Relaxed structures from a DFT study of interstitial H near the interface of HfO2/SiO2 on Si(110)

They can include metastable forms and reference structures, such as a clean host or a free molecule. Learned potentials proposed many of the starting structures, and made any amorphous part.

A periodic cell (H5Hf34O130Si122, charge +1), relaxed in r2SCAN:
291
Lattice="10.8885 0 0 0 11.549 0 -0.6497 0.8591 35.8661" pbc="T T T"
Si 2.364 5.851 0.172
Si 6.695 7.988 0.248
Si 2.513 9.859 0.241
Si 6.727 3.97 0.328
Si 7.992 6.004 0.257
Si 1.141 7.907 0.288
Si 7.895 10.049 0.34
Si 6.482 0.381 0.523
Si 2.577 2.142 0.469
Si 8.073 2.069 0.548
Si 1.08 3.936 0.538
Si 1.228 0.233 0.575
Si 3.902 5.974 2.074
Si 5.29 7.914 2.175
Si 3.869 9.802 2.209
Si 5.33 4.081 2.26
Si 9.308 5.983 2.258
Si 10.695 7.919 2.263
Si 9.308 9.859 2.271
Si 5.159 0.211 2.396
Si 9.408 2.11 2.44
Si 3.917 2.19 2.375
Si 10.669 4.062 2.446
Si 10.739 0.181 2.45
Si 2.57 5.998 4.11
Si 6.616 0.192 4.244
Si 6.638 4.084 4.219
Si 7.989 6.004 4.204
Si 1.166 7.901 4.193
Si 6.597 7.9 4.158
Si 2.547 9.802 4.188
Si 7.972 9.816 4.213
Si 1.228 0.195 4.301
Si 7.957 2.128 4.273
Si 2.523 2.168 4.265
Si 1.188 4.1 4.304
Si 5.265 4.076 6.132
Si 3.894 5.992 6.093
Si 9.342 6 6.136
Si 5.261 7.902 6.096
Si 10.723 7.905 6.143
Si 3.913 9.822 6.123
Si 9.341 9.822 6.145
Si 5.257 0.208 6.153
Si 10.704 0.204 6.161
Si 3.914 2.148 6.158
Si 9.349 2.141 6.185
Si 10.705 4.079 6.22
Si 1.21 0.207 8.033
Si 7.973 5.997 8.045
Si 6.594 7.903 8.029
Si 6.613 0.217 8.074
Si 2.557 2.145 8.08
Si 7.982 2.144 8.11
Si 1.193 4.064 8.143
Si 6.62 4.066 8.061
Si 2.562 5.978 8.069
Si 1.21 7.916 8.061
Si 2.567 9.835 8.067
Si 7.958 9.823 8.069
Si 9.396 6.01 9.915
Si 10.682 11.746 9.874
Si 9.388 2.139 10.018
Si 3.879 2.155 10.032
Si 5.295 4.044 10.011
Si 3.903 5.948 10.034
Si -0.157 7.933 9.971
Si 5.234 7.901 9.955
Si 3.898 9.842 10.035
Si 9.335 9.833 9.983
Si 5.255 11.771 9.996
Si -0.177 4.088 10.077
Si 6.837 4.038 11.822
Si 8.075 6.011 11.813
Si 6.69 7.893 11.784
Si 1.113 11.752 11.756
Si 2.36 2.188 11.869
Si 1.229 7.884 11.878
Si 8.015 9.843 11.95
Si 6.652 11.791 11.883
Si 8.1 2.077 11.989
Si 2.533 5.959 11.992
Si 2.505 9.86 11.972
Si 1.019 4.089 12.136
Si 5.131 0.447 13.641
Si 3.815 2.357 13.63
Si 5.358 4.114 13.552
Si 5.366 8.021 13.678
Si -0.128 11.728 13.712
Si 4.051 6.024 13.808
Si 9.27 6.017 13.821
Si -0.091 7.806 13.784
Si 9.478 9.711 13.843
Si 4.073 9.931 13.753
Si 9.231 1.921 14.111
Si 10.446 4.02 14.169
O 1.245 11.864 14.686
H 5.83 0.692 14.906
H 8.283 6.236 14.918
O 6.344 8.351 14.963
O 3.268 2.802 15.166
O 5.615 3.982 15.23
O 0.814 7.843 15.198
O 3.481 5.505 15.308
O 8.755 9.352 15.3
O 8.23 1.487 15.385
O 3.816 9.697 15.384
O 0.263 4.266 15.684
Si 4.086 4.065 15.858
Si 7.272 9.229 15.935
O 6.845 10.785 16.157
Si 1.257 11.564 16.259
O 0.405 10.197 16.433
Si 7.606 0.606 16.609
Si 0.885 8.658 16.577
Si 3.419 9.902 16.911
O 0.525 1.204 17.016
O 2.693 11.356 16.968
Si -0.109 4.542 17.217
O 2.373 8.688 17.223
O 7.186 8.46 17.348
O 9.433 5.441 17.393
O 6.515 1.446 17.499
O 4.027 3.979 17.46
O 8.788 11.722 17.645
O -0.108 8.059 17.683
O 1.091 5.279 18.039
O 10.416 3.215 18.069
O 4.512 9.877 18.114
Si 0.473 1.969 18.407
Si 8.651 5.779 18.74
O 7.057 5.888 18.678
O 1.924 2.375 19.037
Si 6.504 1.835 19.071
O 8.967 7.357 19.215
Hf 6.853 7.95 19.175
Si 10.46 8.045 19.238
O 7.291 3.2 19.326
Hf 3.616 3.779 19.356
Hf 9.096 11.184 19.488
Si 1.259 5.613 19.637
O -0.099 1.042 19.652
O 4.983 2.091 19.706
O 4.792 7.893 19.728
Si 4.204 9.453 19.665
O 7.675 9.686 19.811
O 2.841 5.639 19.915
O 7.221 0.649 19.967
O 0.587 7.052 20
O 10.338 9.471 20.001
O 9.002 5.015 20.129
O 2.699 9.714 20.138
O 0.587 4.453 20.537
O 5.017 4.795 20.533
Hf 7.005 4.57 20.727
O 5.183 10.153 20.751
Hf 1.601 1.507 21.066
O 6.707 6.704 21.064
O 2.99 2.991 21.177
Hf 4.543 6.637 21.477
O 9 11.348 21.532
Hf 6.893 10.74 21.576
O 3.17 12.012 21.629
Hf 4.62 2.034 21.842
O 6.38 3.08 22.045
Hf 10.129 4.815 21.973
O 0.697 11.19 22.017
O 3.135 7.963 22.093
Hf 2.492 10.018 22.131
O 9.582 7.348 22.152
Hf 9.999 9.395 22.221
O 7.819 9.134 22.407
O 9.486 2.934 22.649
O 8.087 5.045 22.609
O 5.71 12.055 22.638
O 1.026 2.087 22.888
Hf 7.732 7.147 22.882
O 3.519 5.591 23.038
O 0.954 8.792 22.974
O 0.602 5.593 23.087
O 5.623 7.485 23.114
Hf 10.103 0.899 23.163
Hf 1.9 7.05 23.539
O 3.792 2.592 23.714
Hf 7.618 3.094 23.706
O 3.847 10.179 23.68
O 9.574 10.487 23.823
O 8.243 1.088 23.986
O 6.081 4.76 24.354
Hf 4.118 4.463 24.528
O 6.385 10.2 24.451
Hf 4.87 8.639 24.56
Hf 5.1 11.858 24.605
Hf 1.881 2.078 24.797
O 6.087 2.118 24.854
H 0.011 6.125 24.91
O 8.343 7.069 24.901
O 0.121 0.967 25.004
O 3.229 7.554 24.995
O 2.077 4.041 25.249
Hf 8.199 10.866 25.331
O 3.231 0.639 25.408
O 0.651 6.67 25.395
O 8.171 3.667 25.58
Hf 7.151 5.481 26.011
O 5.825 7.097 25.955
O 9.884 9.87 26.157
O 3.885 5.324 26.465
O 6.078 11.73 26.472
O 8.647 0.809 26.607
Hf 9.033 8.083 26.586
O 4.588 9.38 26.577
Hf 6.953 2.184 26.712
Hf 1.752 5.446 26.795
O 1.475 1.885 26.915
O 7.527 9.392 26.913
Hf -0.195 11.903 27.053
O 4.373 2.311 27.212
O 6.263 4.158 27.213
Hf 4.357 7.319 27.31
O 1.647 10.737 27.405
Hf 3.123 0.718 27.507
O 8.326 6.31 27.492
O 0.099 4.647 27.629
O 2.301 7.357 27.625
Hf 5.878 10.134 27.89
O -0.431 7.623 27.972
Hf 4.507 3.98 28.292
O 2.509 4.239 28.314
Hf 1.049 8.968 28.26
O -0.48 1.631 28.514
O 10.314 10.39 28.601
O 6.652 1.956 28.661
Hf 0.947 2.923 28.812
O 4.817 5.988 28.829
O 5.393 8.428 28.811
Hf 9.699 5.703 28.944
O 4.428 11.367 28.879
O 2.499 1.595 29.327
O 7.88 11.346 29.365
O 8.268 4.542 29.67
Si 9.283 10.6 29.826
Si 7.223 1.196 29.947
O 0.198 4.375 30.134
O 1.643 8.896 30.074
O 4.584 3.168 30.262
O 8.715 9.181 30.267
Hf 5.266 7.091 30.505
Hf 4.108 1.035 30.568
O 9.673 6.812 30.576
O 8.325 2.123 30.657
O 6.021 0.811 30.946
O 10.09 11.401 30.946
Si 8.137 3.695 31.038
O 7.103 7.311 31.081
Si 8.615 7.859 31.189
O 3.939 8.318 31.232
O 0.332 2.269 31.483
Si 2.353 8.404 31.463
Si 5.102 3.96 31.643
O 4.685 5.491 31.559
Si 0.006 3.875 31.684
O 6.711 3.869 31.765
O 1.779 6.949 31.876
Si -0.331 0.878 32.087
O 9.34 4.075 32.077
O 3.28 11.684 32.076
O 1.998 9.431 32.65
O 1.05 4.585 32.685
O 8.926 8.332 32.701
O 4.388 3.044 32.789
O 9.256 1.212 32.962
O 0.816 11.734 32.964
Si 2.23 10.969 33.092
Si 1.242 6.143 33.166
O -0.238 6.608 33.58
Si 9.543 7.677 34.034
Si 4.337 3.041 34.43
Si 8.97 1.193 34.542
O 2.219 6.384 34.452
O 2.67 10.949 34.656
O 8.392 6.893 34.849
O 2.796 3.063 34.916
O 5.109 4.397 34.902
H 5.137 8.829 34.926
O 10.249 8.828 34.929
O 8.193 11.363 34.916
O 5.026 1.679 34.986
O 8.161 2.531 34.97
O -0.465 1.262 35.199
H -0.51 4.63 35.259

A periodic cell (H5Hf34O130Si122, net moment 1 μB), relaxed in r2SCAN:
291
Lattice="10.8885 0 0 0 11.549 0 -0.6497 0.8591 35.8661" pbc="T T T"
Si 2.389 5.832 0.105
Si 6.704 7.957 0.235
Si 2.541 9.83 0.193
Si 6.75 3.947 0.336
Si 8.014 5.978 0.269
Si 1.159 7.89 0.29
Si 7.89 10.024 0.305
Si 2.572 2.123 0.437
Si 1.227 0.204 0.506
Si 6.481 0.371 0.488
Si 8.099 2.031 0.474
Si 1.088 3.928 0.5
Si 3.91 5.95 2.042
Si 5.296 7.893 2.158
Si 3.87 9.79 2.19
Si 9.321 9.841 2.243
Si 5.344 4.055 2.26
Si 9.327 5.968 2.267
Si 10.72 7.898 2.268
Si 10.774 0.149 2.416
Si 5.171 0.192 2.375
Si 9.436 2.081 2.381
Si 3.917 2.169 2.352
Si 10.693 4.041 2.421
Si 2.59 5.976 4.088
Si 6.606 7.888 4.142
Si 6.629 0.179 4.221
Si 7.986 2.106 4.229
Si 6.653 4.062 4.212
Si 8.001 5.985 4.202
Si 1.183 7.884 4.196
Si 2.566 9.783 4.178
Si 7.99 9.799 4.19
Si 1.239 0.177 4.285
Si 2.54 2.145 4.251
Si 1.202 4.081 4.287
Si 5.28 0.193 6.139
Si 10.719 0.186 6.146
Si 3.926 2.134 6.149
Si 5.286 4.055 6.126
Si 3.908 5.976 6.077
Si 9.353 5.987 6.132
Si 5.279 7.884 6.088
Si 10.739 7.889 6.142
Si 3.928 9.813 6.116
Si 9.351 9.808 6.132
Si 9.361 2.127 6.161
Si 10.722 4.062 6.206
Si 1.217 0.198 8.025
Si 7.993 5.981 8.044
Si 6.606 7.892 8.028
Si 6.629 0.205 8.066
Si 2.57 2.13 8.071
Si 8.004 2.127 8.099
Si 1.203 4.057 8.136
Si 6.634 4.054 8.058
Si 2.579 5.965 8.057
Si 1.224 7.909 8.06
Si 2.584 9.823 8.063
Si 7.977 9.806 8.063
Si 9.414 6.01 9.915
Si 10.697 11.725 9.873
Si 3.888 2.144 10.028
Si 9.4 2.133 10.021
Si 5.309 4.032 10.007
Si 3.909 5.943 10.03
Si -0.129 7.924 9.98
Si 5.25 7.89 9.961
Si 3.905 9.835 10.038
Si 9.343 9.822 9.988
Si 5.271 11.756 9.986
Si -0.155 4.073 10.082
Si 6.861 4.04 11.802
Si 8.096 6.016 11.812
Si 6.697 7.899 11.797
Si 1.11 11.734 11.766
Si 2.359 2.167 11.852
Si 1.233 7.888 11.906
Si 6.669 11.785 11.87
Si 8.121 2.062 11.999
Si 2.544 5.948 11.994
Si 2.536 9.847 11.992
Si 8.044 9.83 11.97
Si 1.023 4.084 12.151
Si 5.373 4.108 13.518
Si 5.165 0.456 13.631
Si 3.821 2.36 13.601
Si 5.412 8.019 13.726
Si -0.117 11.708 13.735
Si 4.061 6.036 13.809
Si 9.275 6.017 13.823
Si -0.066 7.796 13.838
Si 4.108 9.945 13.79
Si 9.479 9.697 13.902
Si 9.229 1.903 14.142
Si 10.431 4.005 14.177
O 1.266 11.832 14.671
H 5.858 0.767 14.885
H 8.269 6.216 14.903
O 6.381 8.354 14.995
O 3.289 2.801 15.123
O 5.634 3.981 15.175
O 0.852 7.828 15.223
O 3.498 5.482 15.276
O 8.758 9.33 15.336
O 8.245 1.49 15.406
O 3.904 9.717 15.406
O 0.208 4.271 15.672
Si 4.114 4.049 15.855
Si 7.275 9.247 16.022
O 6.859 10.823 16.116
Si 1.284 11.551 16.263
O 0.454 10.17 16.425
Si 0.952 8.638 16.625
Si 7.648 0.6 16.671
Si 3.486 9.929 16.946
O 2.734 11.369 16.933
O 0.555 1.21 16.971
Si -0.219 4.519 17.217
O 2.458 8.694 17.207
O 9.306 5.393 17.346
O 4.089 3.953 17.427
O 7.171 8.532 17.433
O 6.594 1.463 17.562
O 8.849 11.65 17.625
O 0.004 8.024 17.738
O 10.36 3.152 18.009
O 0.95 5.28 18.017
O 4.569 9.955 18.133
Si 0.513 1.982 18.378
Si 8.618 5.817 18.736
O 7.03 5.976 18.728
O 1.961 2.417 18.959
Si 6.576 1.892 19.148
O 9.005 7.386 19.168
Hf 6.892 8.029 19.348
Si 10.518 8.006 19.3
O 7.308 3.29 19.351
Hf 3.703 3.801 19.369
Hf 9.2 11.152 19.508
O -0.03 1.035 19.608
Si 1.19 5.487 19.635
O 4.794 7.942 19.727
Si 4.307 9.534 19.712
O 5.052 2.109 19.767
O 2.776 5.548 19.783
O 7.831 9.71 19.913
O 7.375 0.726 19.996
O 10.468 9.454 20.016
O 9.019 5.053 20.106
O 0.564 6.94 20.06
O 2.808 9.845 20.164
O 0.526 4.296 20.5
O 5.029 4.908 20.538
O 5.39 10.166 20.722
Hf 7.011 4.682 20.771
Hf 1.611 1.564 21.064
O 3.006 3.038 21.119
O 6.776 6.867 21.119
Hf 4.619 6.749 21.543
O 9.156 11.337 21.525
Hf 7.012 10.948 21.683
O 3.159 0.556 21.768
Hf 4.598 2.185 21.971
Hf 10.068 4.699 21.978
O 0.741 11.275 22.022
O 6.392 3.129 22.068
O 3.215 8.056 22.146
O 9.529 7.477 22.158
Hf 2.462 10.07 22.151
Hf 10.002 9.459 22.287
O 8.06 5.095 22.528
O 7.842 9.386 22.63
O 5.58 12.077 22.595
O 0.99 2.246 22.801
O 9.416 2.927 22.795
O 3.468 5.625 22.827
O 0.585 5.573 22.932
O 0.966 8.779 22.91
Hf 10.141 0.92 23.218
Hf 7.878 7.187 23.173
O 5.719 7.384 23.234
Hf 1.803 6.992 23.48
O 8.102 0.862 23.63
O 3.767 2.912 23.732
Hf 7.538 2.917 23.791
O 3.675 10.082 23.792
O 9.938 10.552 23.974
O 6.02 4.562 24.508
O 6.151 10.181 24.502
Hf 4.847 11.745 24.518
Hf 4.057 4.848 24.564
Hf 4.796 8.545 24.587
Hf 1.867 2.37 24.734
O 6.048 1.83 24.825
O 8.598 6.032 24.809
O 8.633 8.443 24.833
O 3.331 7.123 24.895
O 0.132 1.285 24.993
Hf 8.137 10.424 25.083
O 3.038 0.81 25.217
O 2.093 4.334 25.255
O 0.648 6.772 25.331
O 7.946 3.317 25.743
O 5.945 6.969 25.977
Hf 7.199 5.306 26.112
Hf 9.751 7.302 26.072
O 8.889 11.839 26.271
H -0.205 9.08 26.361
O 4.584 9.197 26.539
O 5.149 11.733 26.563
O 3.921 5.369 26.655
Hf 6.434 2.19 26.777
Hf 1.721 5.696 26.829
O 1.596 2.073 26.853
O 7.418 9.802 26.907
Hf -0.185 12.027 26.959
O 4.405 2.488 27.245
O 1.694 10.836 27.29
Hf 3.183 0.742 27.379
O 8.543 6.208 27.406
Hf 4.523 7.32 27.395
O 6.292 4.09 27.525
O 0.106 4.622 27.536
O 2.488 7.537 27.555
Hf 5.833 10.245 27.852
O -0.076 7.263 27.976
Hf 1.061 8.994 28.09
O 6.791 1.074 28.405
O -0.51 1.738 28.383
Hf 4.381 4.158 28.392
O 10.346 10.444 28.44
O 2.428 4.526 28.46
Hf 0.992 2.997 28.628
O 5.431 8.514 28.86
Hf 9.777 5.637 28.968
O 4.944 6.044 28.979
O 4.232 11.365 28.971
O 2.555 1.766 29.248
O 8.239 4.566 29.69
Si 9.588 10.554 29.864
O 8.06 11.082 29.883
Si 7.278 0.952 29.951
O 1.672 8.929 29.966
O 0.181 4.262 30.115
O 4.652 3.239 30.282
O 9.466 9.053 30.36
Hf 4.047 1.068 30.515
O 8.267 2.104 30.468
Hf 5.385 7.231 30.549
O 9.726 6.607 30.718
O -0.385 11.452 30.849
O 5.977 0.839 30.888
Si 8.145 3.638 30.991
O 7.251 7.604 30.955
Si 8.824 7.843 31.19
O 3.948 8.35 31.258
Si 2.348 8.452 31.356
O 4.904 5.574 31.639
O 0.472 2.261 31.686
Si 0.034 3.83 31.677
Si 5.194 4.01 31.652
O 6.779 3.778 31.842
O 1.768 7 31.829
Si -0.191 0.844 32.122
O 9.357 3.93 32.061
O 3.252 11.743 32.095
O 1.974 9.45 32.582
O 1.046 4.634 32.656
O 4.399 3.13 32.796
O 8.942 8.294 32.755
O 9.277 1.062 32.883
Si 1.272 6.18 33.108
Si 2.262 10.95 33.086
O 0.835 11.708 33.16
O -0.164 6.637 33.676
Si 9.565 7.663 34.069
Si 8.944 1.139 34.448
Si 4.337 3.068 34.406
O 2.273 6.387 34.412
O 2.76 10.844 34.656
O 8.111 2.476 34.87
O 2.796 3.073 34.907
O 8.437 6.842 34.897
H 5.142 8.776 34.919
O 8.168 11.319 34.875
O 5.011 1.695 34.983
O 5.094 4.409 34.952
O 10.21 8.83 35.004
O -0.547 1.274 35.22
H -0.527 4.59 35.25

A periodic cell (H5Hf34O130Si122, net moment 1 μB), relaxed in r2SCAN:
291
Lattice="10.8885 0 0 0 11.549 0 -0.6497 0.8591 35.8661" pbc="T T T"
Si 2.36 5.841 0.162
Si 6.687 7.982 0.246
Si 2.495 9.854 0.246
Si 6.721 3.967 0.338
Si 7.987 6 0.254
Si 1.135 7.897 0.292
Si 7.885 10.043 0.342
Si 6.473 0.376 0.53
Si 2.569 2.133 0.464
Si 8.062 2.063 0.548
Si 1.074 3.927 0.532
Si 1.21 0.23 0.571
Si 3.892 5.966 2.07
Si 5.279 7.908 2.17
Si 3.856 9.796 2.21
Si 5.322 4.076 2.266
Si 9.302 5.976 2.255
Si 10.691 7.91 2.266
Si 9.302 9.85 2.269
Si 5.149 0.203 2.399
Si 10.731 0.173 2.45
Si 9.404 2.103 2.434
Si 3.909 2.183 2.372
Si 10.665 4.055 2.441
Si 2.564 5.99 4.107
Si 6.611 0.184 4.241
Si 6.631 4.076 4.22
Si 7.983 5.996 4.199
Si 1.159 7.892 4.194
Si 6.59 7.892 4.152
Si 2.54 9.793 4.188
Si 7.966 9.807 4.209
Si 1.222 0.187 4.296
Si 7.952 2.121 4.266
Si 2.517 2.161 4.261
Si 1.181 4.092 4.299
Si 5.253 0.201 6.149
Si 5.26 4.068 6.13
Si 3.888 5.983 6.088
Si 9.336 5.991 6.131
Si 5.257 7.893 6.09
Si 10.718 7.896 6.14
Si 3.91 9.814 6.118
Si 9.335 9.813 6.14
Si 10.699 0.196 6.153
Si 3.91 2.14 6.151
Si 9.343 2.133 6.177
Si 10.7 4.071 6.215
Si 1.207 0.198 8.021
Si 7.968 5.988 8.039
Si 6.589 7.893 8.022
Si 6.609 0.209 8.068
Si 2.554 2.136 8.073
Si 7.978 2.137 8.101
Si 1.189 4.055 8.136
Si 6.615 4.058 8.057
Si 2.558 5.968 8.065
Si 1.207 7.907 8.054
Si 2.564 9.826 8.059
Si 7.953 9.814 8.061
Si 9.394 6 9.906
Si 5.231 7.889 9.946
Si 10.676 11.736 9.856
Si 3.876 2.147 10.024
Si 9.385 2.131 10.005
Si 5.297 4.034 10.01
Si 3.9 5.936 10.031
Si -0.161 7.924 9.961
Si 3.896 9.832 10.024
Si 9.33 9.824 9.973
Si 5.251 11.763 9.988
Si -0.178 4.079 10.07
Si 1.109 11.742 11.731
Si 6.845 4.024 11.817
Si 8.079 6.002 11.807
Si 6.688 7.878 11.772
Si 2.353 2.18 11.855
Si 1.227 7.876 11.863
Si 8.003 9.832 11.934
Si 6.647 11.783 11.873
Si 8.108 2.061 11.979
Si 2.533 5.951 11.99
Si 2.503 9.851 11.955
Si 1.016 4.082 12.13
Si 5.358 4.101 13.541
Si 5.122 0.436 13.626
Si 3.812 2.348 13.613
Si 5.373 8.011 13.67
Si 4.073 9.915 13.735
Si -0.122 11.696 13.689
Si 4.057 6.012 13.808
Si 9.277 6.013 13.815
Si -0.091 7.812 13.77
Si 9.462 9.701 13.824
Si 9.244 1.902 14.1
Si 10.441 4.008 14.163
O 1.279 11.758 14.622
H 5.817 0.685 14.892
H 8.286 6.234 14.907
O 6.357 8.355 14.941
O 3.267 2.792 15.143
O 5.616 3.96 15.212
O 0.833 7.896 15.162
O 8.22 1.48 15.348
O 3.491 5.486 15.301
O 8.753 9.357 15.284
O 3.827 9.655 15.358
O 0.245 4.257 15.67
Si 4.091 4.042 15.862
Si 7.271 9.235 15.934
O 6.835 10.793 16.131
Si 1.299 11.556 16.216
O 0.415 10.219 16.474
Si 7.617 0.603 16.595
Si 0.894 8.67 16.57
O 0.636 1.292 16.867
Si 3.444 9.881 16.891
O 2.737 11.344 16.917
Si -0.138 4.504 17.212
O 2.384 8.684 17.205
O 7.192 8.464 17.336
O 9.389 5.377 17.378
O 6.556 1.469 17.491
O 4.045 3.942 17.452
O -0.093 8.014 17.639
O 8.821 11.692 17.575
O 10.415 3.159 18.042
O 1.052 5.258 18.017
O 4.545 9.856 18.077
Si 0.539 1.943 18.324
Si 8.639 5.754 18.737
O 7.049 5.893 18.68
O 1.946 2.398 19.006
Si 6.548 1.851 19.073
O 8.989 7.334 19.175
Hf 6.878 7.947 19.183
Si 10.486 8.007 19.203
O 7.311 3.227 19.338
Hf 3.655 3.755 19.38
Hf 9.181 11.152 19.422
O -0.008 0.906 19.466
Si 1.265 5.567 19.616
Si 4.251 9.45 19.642
O 5.035 2.077 19.725
O 4.819 7.885 19.709
O 7.741 9.657 19.805
O 7.301 0.654 19.914
O 2.849 5.598 19.854
O 10.4 9.445 19.934
O 0.605 7.017 19.973
O 9.005 5.02 20.136
O 2.754 9.736 20.112
O 0.589 4.429 20.54
O 5.047 4.82 20.555
O 5.253 10.157 20.696
Hf 7.021 4.575 20.771
Hf 1.547 1.503 21.053
O 6.753 6.752 21.071
O 3.024 2.996 21.173
O 9.088 11.331 21.447
Hf 4.601 6.661 21.504
Hf 6.961 10.794 21.516
O 3.199 12.027 21.707
Hf 4.615 2.025 21.881
Hf 10.145 4.868 21.978
O 0.787 11.14 21.957
O 6.427 3.07 22.071
O 9.603 7.397 22.117
O 3.192 7.974 22.064
Hf 2.567 10.046 22.108
Hf 10.088 9.435 22.176
O 7.843 9.236 22.499
O 8.089 5.096 22.64
O 5.742 12.014 22.622
O 9.565 3.048 22.741
Hf 7.781 7.211 22.898
O 1.018 8.796 22.947
Hf 10.248 0.965 23.029
O 1.191 2.087 22.968
O 3.557 5.603 23.017
O 0.637 5.646 23.064
O 5.674 7.477 23.158
Hf 1.949 7.071 23.52
Hf 7.677 3.065 23.725
O 3.925 10.129 23.703
O 8.319 1.07 23.809
O 3.893 2.618 23.779
O 9.765 10.542 23.76
O 6.078 4.687 24.427
Hf 4.109 4.506 24.555
Hf 4.931 8.614 24.634
Hf 5.031 11.824 24.6
O 6.418 10.27 24.659
Hf 1.884 2.114 24.844
O 6.214 1.94 24.865
H 0.034 6.208 24.917
O 8.346 7.133 24.925
O 0.102 1.046 25.041
O 3.292 7.522 24.987
Hf 8.313 10.957 25.134
O 2.093 4.105 25.264
O 3.16 0.616 25.361
O 0.713 6.722 25.38
O 8.152 3.634 25.626
Hf 7.18 5.467 26.039
O 5.856 7.077 26.011
O 9.865 9.918 26.125
O 3.898 5.356 26.526
O 8.467 0.794 26.56
Hf 8.987 8.159 26.635
O 4.568 9.301 26.631
O 5.493 11.781 26.669
Hf 6.85 2.205 26.753
Hf 1.758 5.491 26.796
O 1.544 1.891 26.952
Hf -0.147 11.914 27.028
O 4.342 2.466 27.122
O 7.511 9.419 27.056
O 6.292 4.194 27.298
Hf 4.369 7.318 27.365
O 1.668 10.787 27.424
Hf 3.296 0.732 27.464
O 8.358 6.319 27.501
O 0.107 4.676 27.612
O 2.312 7.395 27.642
Hf 5.85 10.147 27.926
O -0.424 7.673 27.975
Hf 4.485 4.037 28.334
Hf 1.074 9.005 28.265
O 2.496 4.311 28.359
O -0.489 1.656 28.457
O 10.309 10.41 28.585
O 6.564 1.896 28.702
Hf 0.993 2.909 28.768
Hf 9.722 5.714 28.932
O 4.827 6.007 28.908
O 5.339 8.455 28.889
O 4.385 11.34 29.018
O 2.573 1.653 29.31
O 7.871 11.354 29.423
O 8.283 4.567 29.676
Si 9.292 10.615 29.82
Si 7.195 1.196 29.994
O 0.207 4.345 30.122
O 1.662 8.921 30.089
O 4.598 3.209 30.289
O 8.756 9.189 30.278
Hf 4.099 1.05 30.606
O 8.317 2.145 30.645
O 9.698 6.811 30.585
Hf 5.27 7.128 30.559
O 10.118 11.409 30.939
O 6.017 0.842 31.032
Si 8.147 3.715 31.036
O 7.123 7.331 31.099
Si 8.642 7.863 31.185
O 3.939 8.336 31.323
O 0.346 2.258 31.526
Si 2.347 8.423 31.483
O 4.702 5.52 31.63
Si 0.018 3.865 31.67
Si 5.12 3.988 31.662
O 6.731 3.897 31.787
O 1.762 6.964 31.88
Si -0.336 0.873 32.099
O 9.355 4.073 32.078
O 3.239 11.705 32.112
O 1.056 4.586 32.678
O 8.947 8.332 32.706
O 1.958 9.434 32.678
O 4.404 3.054 32.803
O 9.232 1.198 32.958
O 0.776 11.723 33.02
Si 2.2 10.971 33.112
Si 1.242 6.14 33.159
O -0.231 6.597 33.614
Si 9.543 7.67 34.036
Si 4.333 3.039 34.433
Si 8.946 1.191 34.533
O 2.223 6.375 34.452
O 2.662 10.943 34.676
O 8.383 6.887 34.847
O 2.789 3.054 34.916
O 5.092 4.396 34.927
H 5.13 8.823 34.925
O 8.179 11.358 34.919
O 5.016 1.677 35
O 8.128 2.526 34.961
O 10.232 8.819 34.95
O -0.5 1.282 35.215
H -0.522 4.613 35.26
